Relaxed structures from a DFT study of these cases:
- Al on Ga's site near the interface of amorphous Al2O3 on amorphous InGa3Zn2O8
- Al on Ga's site with added H near the interface of amorphous Al2O3 on amorphous InGa3Zn2O8

They can include metastable forms and reference structures, such as a clean host or a free molecule. Learned potentials proposed many of the starting structures, and made any amorphous part.

A periodic cell (Al52Ga30HIn10O158Zn20, charge -1), relaxed in r2SCAN:
271
Lattice="11 0 0 0 11 0 0 0 25.3497" pbc="T T T"
Ga 8.35 3.903 0.209
O 7.857 9.385 0.191
O 0.278 9.903 0.258
In 2.5 3.907 0.421
Zn 7.564 0.341 0.711
Zn 3.596 0.685 0.679
O 5.6 7.19 0.72
Ga 9.571 9.097 0.905
Ga 5.529 5.231 0.955
Ga 3.406 7.339 1.003
O 3.67 5.471 1.143
O 8.914 5.471 1.132
O 5.764 3.196 1.192
In 10.948 6.184 1.22
O 1.488 7.721 1.194
O 8.988 2.826 1.577
O 0.351 0.973 1.746
O 2.964 2.296 1.664
Zn 10.933 2.86 1.69
O 3.285 10.096 1.704
Zn 1.427 9.723 1.891
O 8.975 10.553 2.104
O 6.269 0.361 2.171
O 0.768 4.48 2.313
O 9.848 7.796 2.299
Ga 6.029 2.106 2.613
Zn 8.275 6.411 2.747
O 5.992 5.504 2.791
O 3.904 7.816 2.771
O 7.236 8.014 3.062
Ga 10.264 0.372 3.151
Zn 8.733 3.674 3.26
Ga 5.606 7.288 3.3
Ga 2.798 2.009 3.448
Ga 3.837 9.858 3.434
In 7.282 10.026 3.478
O 0.366 9.833 3.595
O 4.625 2.525 3.852
O 7.283 2.491 3.91
Zn 4.752 4.57 3.902
O 0.922 6.732 3.949
Ga 10.677 8.087 3.931
O 2.837 0.335 4.104
Ga 1.252 4.809 4.071
O 9.994 1.906 4.208
O 8.735 5.262 4.287
Zn 2.794 7.134 4.344
O 5.406 9.779 4.383
O 1.716 2.937 4.572
O 3.079 5.203 4.667
O 8.706 10.719 4.889
O 2.954 8.918 5.037
O 5.147 7.225 5.13
Zn 1.596 10.336 5.134
Ga 8.304 1.56 5.185
Ga 5.433 2.425 5.569
O 5.855 4.237 5.608
O 9.962 7.993 5.605
Zn 10.817 2.807 5.774
O 0.505 4.696 5.829
Ga 4.629 8.863 5.962
O 6.649 1.14 6.07
In 7.795 4.953 6.144
Zn 4.878 5.88 6.409
Zn 10.876 6.444 6.414
O 8.771 2.904 6.474
In 2.453 3.906 6.563
O 3.998 2.403 6.742
In 9.178 9.632 6.7
O 0.596 10.282 6.735
O 4.557 10.446 7.003
O 7.138 9.175 7.204
O 0.957 2.476 7.442
Ga 6.343 10.818 7.371
H 9.905 4.646 7.469
O 9.412 5.481 7.512
O 1.4 7.055 7.465
O 6.47 6.011 7.579
Zn 1.563 0.633 7.722
O 3.741 5.101 7.757
O 4.29 8.034 7.76
Ga 0.905 8.743 7.832
O 8.892 0.28 8.092
Ga 4.447 1.902 8.454
In 8.054 2.244 8.471
O 10.142 8.797 8.466
O 6.143 1.166 8.687
Zn 2.973 6.734 8.681
Ga 3.907 9.767 8.689
In 6.261 7.822 8.761
O 3.157 0.703 8.905
Ga 5.48 4.818 8.921
O 2.096 9.434 8.996
O 7.154 4.02 9.136
Ga 0.393 2.739 9.239
O 9.668 3.263 9.519
Zn 8.729 5.188 9.453
O 5.532 9.677 9.65
O 4.539 3.276 9.668
O 0.267 0.887 9.76
O 1.675 3.957 9.8
Ga 9.596 10.962 9.814
O 4.958 6.31 9.918
O 7.893 7.172 9.929
Ga 9.59 7.906 9.969
O 10.243 6.25 10.337
Zn 1.917 0.027 10.368
Zn 6.306 0.249 10.568
O 8.206 1.024 10.58
O 2.369 6.937 10.712
Ga 3.127 3.334 10.825
O 9.803 9.485 11.013
In 0.901 5.422 11.176
O 3.041 9.859 11.374
O 2.466 1.771 11.552
In 9.139 2.614 11.649
Ga 4.316 6.454 11.676
Zn 7.744 6.348 11.786
O 5.325 1.084 12.046
O 0.013 3.539 11.979
O 3.51 4.705 12.028
Ga 2.227 8.372 11.963
O 8.243 4.517 12.151
O 5.994 7.002 12.357
Zn 3.676 0.252 12.546
O 10.281 1.112 12.847
Ga 1.065 1.589 12.8
Ga 9.838 9.12 12.867
O 3.478 7.51 13.049
O 8.458 7.873 12.973
O 0.632 8.348 13.007
O 0.679 5.657 13.297
Ga 6.187 1.916 13.394
O 1.952 0.101 13.519
Ga 6.684 8.298 13.513
O 8.031 2.168 13.636
O 5.997 3.731 13.662
Al 0.076 4.076 13.687
Al 7.84 4.12 13.832
Zn 4.123 4.208 13.752
O 6.556 10.091 13.771
O 1.29 2.867 14.084
Al 0.733 7.076 14.284
O 9.72 10.045 14.454
Ga 9.455 0.971 14.594
O 9.568 4.071 14.601
O 7.513 5.637 14.788
Al 3.753 7.536 14.859
O 4.22 5.739 15.042
O 5.524 1.408 15.111
O 5.788 7.649 15.095
O 3.39 9.346 15.113
Al 2.026 10.512 15.148
O 2.101 6.826 15.314
O 10.355 7.308 15.324
Al 6.484 10.891 15.309
O 3.312 3.464 15.499
Al 5.898 5.822 15.624
Al 8.794 6.525 15.723
Al 1.482 2.54 15.849
O 8.08 0.406 15.909
O 10.564 1.929 15.911
Al 2.577 5.156 15.893
Al 9.984 9.021 15.957
O 0.711 9.688 16.05
O 2.33 0.989 16.052
O 0.883 4.308 16.131
O 8.305 8.243 16.103
Al 4.816 2.735 16.161
Al 9.885 3.607 16.395
O 5.859 4.155 16.477
O 5.776 9.845 16.515
Al 6.629 8.252 16.732
Al 4.111 9.41 16.746
O 8.162 2.903 16.947
O 9.043 5.216 16.929
O 4.111 7.694 17.016
O 6.737 6.407 17.176
Al 7.379 4.447 17.36
Al 8.05 1.245 17.475
O 2.719 5.34 17.636
O 4.392 1.982 17.66
O 2.959 10.237 17.669
O 1.63 2.56 17.813
Al 1.209 9.654 17.781
Al 2.766 1.062 17.926
O 10.267 9.141 18.105
O 10.385 3.492 18.221
Al 1.255 4.378 18.231
Al 2.954 7.016 18.156
O 1.488 7.99 18.237
O 6.621 0.649 18.326
O 9.442 0.843 18.49
O 6.929 8.575 18.46
O 0.969 0.23 18.6
Al 0.008 1.834 18.553
O 0.198 5.772 18.561
Al 7.332 6.87 18.928
Al 9.553 5.089 18.953
Al 10.836 7.466 18.952
O 7.593 4.81 19.08
O 9.075 6.899 19.094
Al 5.224 1.589 19.207
Al 9.543 10.273 19.345
Al 6.465 10.098 19.383
O 3.49 0.97 19.673
O 4.814 9.382 19.655
O 3.543 6.847 19.791
O 1.941 4.285 20.032
O 6.052 2.94 20.121
O 6.042 6.472 20.084
O 8.047 10.103 20.228
O 0.542 1.913 20.271
Al 1.065 0.17 20.487
Al 6.226 4.729 20.513
O 5.806 0.492 20.619
Al 4.989 7.859 20.647
O 2.19 9.765 20.587
O 9.87 4.725 20.673
O 0.276 7.516 20.672
Al 3.864 10.5 20.675
Al 3.011 5.511 20.791
O 10.522 10.337 20.779
Al 1.389 3.074 21.218
O 4.442 4.62 21.363
Al 6.651 1.847 21.477
Al 0.132 5.845 21.534
Al 1.818 8.168 21.531
O 6.337 8.603 21.619
O 1.891 6.268 21.923
O 3.675 8.236 21.895
Al 7.693 9.591 21.893
O 8.33 2.362 21.963
O 7.262 4.901 22.02
Al 8.949 4.238 22.137
O 2.76 2.47 22.232
O 1.095 0.406 22.283
O 0.503 4.009 22.388
O 4.002 10.958 22.478
Al 4.2 3.42 22.649
Al 10.71 10.187 22.597
O 9.179 9.069 22.717
O 5.696 2.49 22.832
O 9.853 6.051 22.758
O 7.185 0.115 22.851
Al 2.566 0.85 23.042
O 0.899 8.835 23.033
Al 6.637 5.778 23.439
O 5.062 6.396 23.416
Al 8.52 1.377 23.456
Al 9.307 7.484 23.543
Al 4.276 7.918 23.492
Al 5.456 10.813 23.528
O 10.019 0.49 23.87
O 9.316 3.778 23.924
O 7.638 7.121 24.037
Al 0.082 3.975 24.061
O 5.441 9.154 24.152
O 4.084 3.506 24.409
O 2.942 8.017 24.639
O 2.155 0.574 24.696
Al 5.745 2.619 24.757
O 6.676 4.581 24.809
Al 1.118 8.393 24.779
O 5.16 0.887 24.889
O 7.572 1.936 24.855
O 0.957 5.18 24.983
O 10.329 7.71 24.977
O 0.552 2.605 25.073
Al 6.64 8.206 25.071
Al 0.443 0.761 25.225

A periodic cell (Al52Ga30HIn10O158Zn20, charge +1), relaxed in HSE06:
271
Lattice="11 0 0 0 11 0 0 0 25.3497" pbc="T T T"
Ga 8.352 3.894 0.221
O 7.846 9.351 0.227
O 0.259 9.887 0.278
In 2.531 3.889 0.38
Zn 7.488 0.283 0.683
Zn 3.579 0.682 0.661
O 5.638 7.187 0.776
Ga 5.54 5.231 0.943
Ga 9.562 9.074 0.924
Ga 3.385 7.31 0.992
O 3.679 5.454 1.119
O 5.778 3.173 1.197
O 8.903 5.45 1.187
In 10.924 6.169 1.203
O 1.473 7.696 1.192
O 8.991 2.829 1.601
Zn 10.943 2.876 1.65
O 0.338 0.982 1.732
O 2.943 2.308 1.67
O 3.263 10.142 1.761
Zn 1.426 9.694 1.88
O 6.281 0.348 2.209
O 8.965 10.514 2.155
O 9.857 7.773 2.326
O 0.684 4.503 2.372
Ga 6.045 2.094 2.615
O 3.886 7.814 2.746
O 5.972 5.487 2.793
Zn 8.279 6.407 2.797
Ga 10.275 0.379 3.116
Zn 8.683 3.694 3.245
O 7.231 7.987 3.151
Ga 5.583 7.279 3.252
Ga 2.798 2.009 3.448
Ga 3.826 9.894 3.468
In 7.275 9.997 3.487
O 0.358 9.835 3.593
O 4.634 2.516 3.851
O 7.277 2.469 3.941
Zn 4.745 4.555 3.896
Ga 10.685 8.091 3.947
O 0.921 6.734 4.043
Ga 1.244 4.81 4.092
O 2.838 0.363 4.162
O 10.005 1.808 4.295
O 8.688 5.221 4.348
Zn 2.81 7.132 4.32
O 5.397 9.777 4.4
O 1.733 2.943 4.581
O 3.079 5.184 4.676
O 2.932 8.929 5.026
O 8.599 10.681 4.972
O 5.071 7.219 5.099
Zn 1.566 10.333 5.126
Ga 8.296 1.531 5.199
Ga 5.437 2.411 5.557
O 5.848 4.22 5.628
O 9.986 8.02 5.625
Zn 10.763 2.834 5.836
O 0.513 4.662 5.856
Ga 4.59 8.847 5.952
O 6.65 1.168 6.133
In 7.764 4.853 6.187
Zn 4.832 5.88 6.39
Zn 10.879 6.394 6.412
O 8.764 2.883 6.504
In 2.459 3.852 6.525
O 4.024 2.402 6.748
In 9.178 9.635 6.72
O 0.561 10.272 6.727
O 4.559 10.42 7.001
O 7.164 9.181 7.287
Ga 6.325 10.798 7.372
O 0.98 2.45 7.461
O 9.193 5.833 7.455
O 1.374 7.051 7.475
O 6.386 6.034 7.58
H 8.748 6.68 7.571
O 3.688 5.076 7.728
Zn 1.506 0.574 7.802
O 4.247 8.033 7.778
Ga 0.871 8.728 7.817
O 8.949 0.278 8.126
O 10.113 8.735 8.447
Ga 4.465 1.897 8.453
In 8.067 2.196 8.502
O 6.151 1.141 8.704
Zn 2.925 6.691 8.695
Ga 3.883 9.767 8.682
In 6.195 7.817 8.796
O 3.18 0.708 8.896
O 7.165 4.011 8.945
Ga 5.464 4.824 8.888
O 2.051 9.516 8.926
Ga 0.402 2.75 9.232
Zn 8.797 5.106 9.399
O 9.677 3.245 9.526
O 4.535 3.287 9.644
O 5.501 9.675 9.65
O 0.289 0.892 9.742
O 1.651 3.95 9.849
O 4.929 6.283 9.927
O 7.862 7.177 9.896
Ga 9.62 10.989 9.857
Ga 9.551 7.901 9.977
O 10.201 6.237 10.321
Zn 1.972 0.064 10.392
Zn 6.296 0.244 10.58
O 8.232 1.055 10.58
O 2.274 6.891 10.69
Ga 3.129 3.33 10.831
O 9.797 9.485 10.991
In 0.822 5.392 11.228
O 3.026 9.802 11.345
O 2.475 1.748 11.525
In 9.191 2.613 11.717
Ga 4.358 6.402 11.711
Zn 7.757 6.334 11.775
Ga 2.222 8.311 11.943
O 3.57 4.666 12.031
O 5.337 1.04 12.068
O 0.007 3.562 12.074
O 8.199 4.482 12.107
O 6.015 6.993 12.35
Zn 3.716 0.144 12.566
O 10.316 1.058 12.813
Ga 1.097 1.53 12.804
O 8.462 7.885 12.919
Ga 9.852 9.108 12.867
O 3.487 7.476 13.023
O 0.623 8.321 12.977
O 0.709 5.652 13.309
Ga 6.21 1.877 13.415
O 1.993 0.045 13.513
Ga 6.702 8.277 13.528
O 8.055 2.123 13.603
O 6.02 3.688 13.665
Al 7.845 4.114 13.815
Zn 4.148 4.168 13.774
O 6.553 10.067 13.783
Al 0.177 4.073 13.859
O 1.388 2.79 14.04
Al 0.735 7.074 14.287
O 9.726 10.032 14.444
Ga 9.463 0.952 14.583
O 9.546 4.04 14.579
O 7.516 5.634 14.769
Al 3.762 7.514 14.856
O 4.224 5.721 15.031
O 5.537 1.383 15.118
O 5.794 7.628 15.092
O 3.416 9.321 15.105
Al 2.051 10.484 15.16
O 2.111 6.829 15.301
O 10.344 7.299 15.307
Al 6.49 10.862 15.326
O 3.33 3.45 15.511
Al 5.903 5.806 15.624
Al 8.788 6.511 15.731
Al 1.519 2.526 15.818
O 8.086 0.396 15.903
O 10.572 1.923 15.865
O 0.852 4.307 15.851
Al 2.558 5.144 15.863
O 2.339 0.97 16.049
Al 9.99 9.007 15.953
O 0.719 9.664 16.036
O 8.308 8.234 16.094
Al 4.83 2.719 16.172
Al 9.866 3.581 16.372
O 5.874 4.141 16.472
O 5.782 9.814 16.526
Al 6.641 8.229 16.738
Al 4.118 9.369 16.75
O 9.053 5.197 16.921
O 8.173 2.888 16.957
O 4.102 7.653 17.007
O 6.758 6.388 17.165
Al 7.39 4.434 17.359
Al 8.056 1.227 17.473
O 2.648 5.309 17.608
O 2.959 10.212 17.645
O 4.401 1.964 17.664
O 1.636 2.587 17.763
Al 1.21 9.638 17.77
Al 2.774 1.044 17.913
Al 2.935 6.982 18.145
O 10.277 9.135 18.096
O 10.422 3.492 18.187
O 1.484 7.974 18.237
O 6.632 0.633 18.33
Al 1.28 4.349 18.352
O 9.461 0.833 18.473
Al 0.021 1.822 18.527
O 6.929 8.546 18.467
O 0.993 0.23 18.576
O 0.216 5.747 18.601
Al 7.341 6.845 18.93
Al 9.558 5.078 18.95
Al 10.842 7.454 18.956
O 7.601 4.8 19.078
O 9.088 6.881 19.073
Al 5.232 1.57 19.209
Al 9.551 10.266 19.334
Al 6.47 10.077 19.383
O 4.814 9.37 19.647
O 3.495 0.952 19.663
O 3.551 6.805 19.77
O 6.051 2.929 20.133
O 1.979 4.254 20.072
O 6.054 6.454 20.093
O 0.571 1.911 20.24
O 8.057 10.089 20.217
Al 1.078 0.163 20.469
Al 6.236 4.715 20.524
O 5.811 0.479 20.621
Al 4.995 7.846 20.63
O 2.198 9.756 20.596
O 9.868 4.713 20.673
O 0.272 7.514 20.676
Al 3.873 10.49 20.667
Al 3.03 5.508 20.821
O 10.534 10.334 20.761
Al 1.396 3.041 21.243
O 4.457 4.618 21.403
Al 6.661 1.834 21.477
Al 0.125 5.841 21.523
Al 1.813 8.158 21.529
O 6.33 8.605 21.611
O 1.879 6.256 21.92
O 3.676 8.185 21.886
Al 7.696 9.579 21.88
O 8.335 2.352 21.98
O 7.268 4.886 22.034
Al 8.958 4.227 22.146
O 1.088 0.411 22.267
O 2.768 2.448 22.251
O 0.493 3.982 22.391
O 4.003 10.934 22.478
Al 4.218 3.383 22.65
Al 10.712 10.18 22.577
O 9.182 9.06 22.706
O 5.706 2.45 22.844
O 9.864 6.039 22.761
O 7.193 0.095 22.854
Al 2.562 0.819 23.033
O 0.897 8.832 23.037
Al 6.646 5.766 23.447
Al 8.518 1.352 23.458
O 5.081 6.406 23.495
Al 9.315 7.479 23.531
Al 4.275 7.917 23.491
Al 5.462 10.799 23.514
O 10.024 0.474 23.868
O 9.317 3.784 23.947
O 7.652 7.108 24.035
Al 0.081 3.959 24.06
O 5.443 9.144 24.155
O 4.106 3.471 24.411
O 2.941 8.02 24.65
O 2.144 0.544 24.687
Al 5.762 2.586 24.761
O 6.687 4.575 24.829
Al 1.107 8.389 24.778
O 5.181 0.851 24.906
O 7.583 1.909 24.867
O 0.959 5.137 25.016
O 10.321 7.697 24.984
O 0.559 2.588 25.065
Al 6.636 8.177 25.058
Al 0.431 0.745 25.207

A periodic cell (Al52Ga30HIn10O158Zn20, charge +1), relaxed in HSE06:
271
Lattice="11 0 0 0 11 0 0 0 25.3497" pbc="T T T"
Ga 8.391 3.84 0.153
O 7.863 9.347 0.226
O 0.292 9.862 0.264
In 2.576 3.885 0.376
Zn 7.523 0.297 0.682
Zn 3.604 0.676 0.686
O 5.667 7.166 0.75
Ga 9.592 9.057 0.9
Ga 5.589 5.225 0.957
Ga 3.44 7.295 0.997
O 3.723 5.435 1.142
O 8.943 5.391 1.113
O 5.824 3.188 1.209
In 10.963 6.15 1.209
O 1.515 7.672 1.175
O 9.106 2.73 1.461
Zn 0.061 2.85 1.595
O 0.416 0.954 1.695
O 2.985 2.318 1.701
O 3.298 10.135 1.794
Zn 1.469 9.635 1.869
O 8.999 10.498 2.135
O 6.336 0.398 2.232
O 9.873 7.755 2.301
O 0.711 4.481 2.379
Ga 6.095 2.14 2.654
Zn 8.286 6.394 2.669
O 6 5.505 2.827
O 3.922 7.787 2.766
Ga 10.341 0.345 3.053
Zn 8.866 3.592 3.09
O 7.265 7.961 3.155
Ga 5.608 7.294 3.334
Ga 2.825 2.041 3.484
Ga 3.845 9.916 3.508
In 7.295 9.978 3.451
O 0.386 9.799 3.569
O 7.382 2.542 3.926
O 4.678 2.579 3.894
Zn 4.714 4.602 3.878
O 0.961 6.747 3.943
Ga 10.68 8.059 3.952
Ga 1.207 4.858 4.115
O 8.931 5.171 4.1
O 2.861 0.393 4.192
O 10.044 1.753 4.233
Zn 2.812 7.155 4.336
O 5.429 9.752 4.401
O 1.732 2.976 4.603
O 3.087 5.206 4.733
O 2.961 8.944 5.045
O 8.554 10.641 4.982
Zn 1.566 10.333 5.114
Ga 8.332 1.481 5.159
O 5.108 7.238 5.173
Ga 5.455 2.516 5.615
O 9.968 8.002 5.619
O 5.993 4.304 5.662
Zn 10.88 2.763 5.76
O 0.476 4.701 5.875
In 8.048 4.657 5.852
Ga 4.614 8.871 6.01
O 6.651 1.236 6.112
Zn 4.925 5.851 6.411
O 8.872 2.769 6.46
In 2.433 3.957 6.573
Zn 10.631 6.344 6.61
In 9.042 9.55 6.722
O 0.497 10.29 6.667
O 4.038 2.542 6.78
O 4.52 10.489 6.988
O 8.889 5.766 7.338
O 7.019 9.214 7.303
Ga 6.288 10.882 7.356
O 0.997 2.474 7.453
O 1.251 7.041 7.499
H 7.255 6.152 7.657
Zn 1.425 0.564 7.795
O 3.728 5.16 7.771
O 6.285 6.258 7.798
Ga 0.794 8.75 7.759
O 4.165 8.121 7.856
O 8.81 0.267 8.115
O 10.053 8.802 8.444
Ga 4.405 1.963 8.482
In 8.013 2.239 8.473
O 6.095 1.215 8.693
Zn 2.837 6.765 8.719
Ga 3.794 9.878 8.667
O 1.951 9.615 8.849
O 3.118 0.773 8.895
O 7.047 4.049 8.934
Ga 5.357 4.852 9.024
In 6.059 7.994 9.004
Ga 0.345 2.77 9.198
Zn 8.773 5.115 9.192
O 9.617 3.268 9.482
O 0.205 0.917 9.696
O 4.442 3.313 9.718
O 5.365 9.82 9.727
O 1.573 3.983 9.843
Ga 9.543 10.995 9.822
Ga 9.457 7.943 9.943
O 4.831 6.334 10.032
O 7.737 7.361 10.013
O 10.038 6.239 10.261
Zn 1.874 0.093 10.381
Zn 6.258 0.353 10.592
O 8.183 1.094 10.573
O 2.042 6.943 10.625
Ga 3.014 3.365 10.877
O 9.763 9.514 10.986
In 0.671 5.43 11.194
O 2.921 9.812 11.313
O 2.394 1.754 11.521
In 9.144 2.63 11.714
Zn 7.798 6.335 11.771
Ga 4.408 6.372 11.835
Ga 2.159 8.295 11.906
O 5.282 1.06 12.105
O 10.949 3.589 12.06
O 8.158 4.476 12.137
O 3.527 4.678 12.077
O 6.049 6.948 12.44
Zn 3.67 0.124 12.533
O 10.281 1.073 12.816
Ga 1.063 1.513 12.832
Ga 9.838 9.133 12.859
O 3.458 7.496 12.997
O 8.482 7.877 12.958
O 0.596 8.34 12.991
O 0.641 5.673 13.291
Ga 6.18 1.873 13.449
O 1.973 0.043 13.526
O 8.026 2.12 13.621
Ga 6.734 8.27 13.575
O 5.99 3.684 13.701
Al 0.142 4.083 13.843
Zn 4.113 4.132 13.799
Al 7.818 4.112 13.84
O 6.556 10.062 13.807
O 1.364 2.809 14.031
Al 0.703 7.082 14.285
O 9.714 10.043 14.449
Ga 9.438 0.958 14.59
O 9.526 4.037 14.589
O 7.501 5.627 14.802
Al 3.742 7.519 14.849
O 4.209 5.725 15.021
O 5.782 7.63 15.116
O 3.407 9.32 15.106
O 5.526 1.378 15.152
Al 2.041 10.482 15.17
O 2.093 6.827 15.278
O 10.335 7.3 15.335
Al 6.485 10.858 15.349
O 3.312 3.447 15.525
Al 5.883 5.809 15.639
Al 8.778 6.511 15.747
Al 1.5 2.53 15.815
O 8.081 0.394 15.921
O 10.563 1.926 15.865
O 0.839 4.312 15.858
Al 2.539 5.15 15.86
O 2.324 0.974 16.049
Al 9.977 9.011 15.952
O 0.707 9.662 16.042
O 8.293 8.238 16.098
Al 4.818 2.721 16.191
Al 9.858 3.582 16.377
O 5.852 4.147 16.496
O 5.774 9.811 16.547
Al 6.632 8.227 16.756
Al 4.109 9.364 16.753
O 9.05 5.197 16.935
O 8.162 2.89 16.959
O 4.087 7.648 17.007
O 6.752 6.387 17.183
Al 7.382 4.438 17.364
Al 8.052 1.232 17.486
O 2.644 5.312 17.602
O 2.947 10.211 17.639
O 4.387 1.96 17.677
O 1.628 2.586 17.766
Al 1.199 9.633 17.774
Al 2.763 1.04 17.915
O 10.275 9.133 18.108
O 10.416 3.488 18.191
Al 2.93 6.98 18.15
O 1.48 7.972 18.245
O 6.629 0.631 18.338
Al 1.283 4.347 18.348
O 9.46 0.839 18.482
Al 0.021 1.824 18.538
O 6.936 8.541 18.481
O 0.989 0.228 18.581
O 0.22 5.742 18.606
Al 7.346 6.84 18.942
Al 9.562 5.07 18.951
Al 10.842 7.448 18.965
O 7.603 4.79 19.086
O 9.091 6.873 19.087
Al 5.225 1.56 19.214
Al 9.559 10.271 19.341
Al 6.475 10.071 19.393
O 4.815 9.362 19.639
O 3.486 0.94 19.671
O 3.561 6.801 19.767
O 6.052 2.914 20.133
O 2.006 4.248 20.058
O 6.059 6.443 20.1
O 0.583 1.907 20.249
O 8.066 10.097 20.222
Al 1.093 0.158 20.473
Al 6.244 4.701 20.52
O 5.807 0.464 20.622
Al 5.006 7.841 20.624
O 2.204 9.745 20.596
O 9.886 4.693 20.671
O 0.279 7.499 20.684
Al 3.881 10.475 20.671
Al 3.049 5.501 20.818
O 10.545 10.333 20.767
Al 1.436 3.033 21.23
O 4.471 4.604 21.401
Al 6.669 1.813 21.468
Al 0.149 5.819 21.526
Al 1.829 8.145 21.523
O 6.346 8.603 21.595
O 8.345 2.33 21.949
O 1.904 6.256 21.915
O 3.693 8.188 21.88
Al 7.714 9.57 21.881
O 7.282 4.868 22.027
Al 8.964 4.198 22.121
O 2.795 2.43 22.249
O 1.11 0.397 22.275
O 0.559 4.001 22.372
O 4.025 10.921 22.481
Al 4.24 3.369 22.645
Al 10.731 10.162 22.576
O 9.201 9.043 22.704
O 5.721 2.429 22.841
O 9.887 6.011 22.767
O 7.213 0.087 22.852
Al 2.589 0.803 23.034
O 0.919 8.816 23.033
Al 8.548 1.351 23.439
Al 6.665 5.756 23.437
O 5.103 6.401 23.469
Al 9.341 7.457 23.524
Al 4.301 7.914 23.48
Al 5.483 10.802 23.52
O 10.044 0.459 23.863
O 9.367 3.714 23.89
Al 0.128 3.942 24.034
O 7.675 7.099 24.024
O 5.469 9.14 24.147
O 4.136 3.462 24.408
O 2.194 0.507 24.69
O 2.98 8.006 24.651
O 7.594 1.911 24.84
Al 5.785 2.584 24.759
O 6.713 4.556 24.808
Al 1.141 8.364 24.768
O 5.207 0.847 24.923
O 0.639 2.562 25.015
O 0.988 5.114 25.018
O 10.349 7.676 24.975
Al 6.661 8.171 25.043
Al 0.475 0.715 25.182
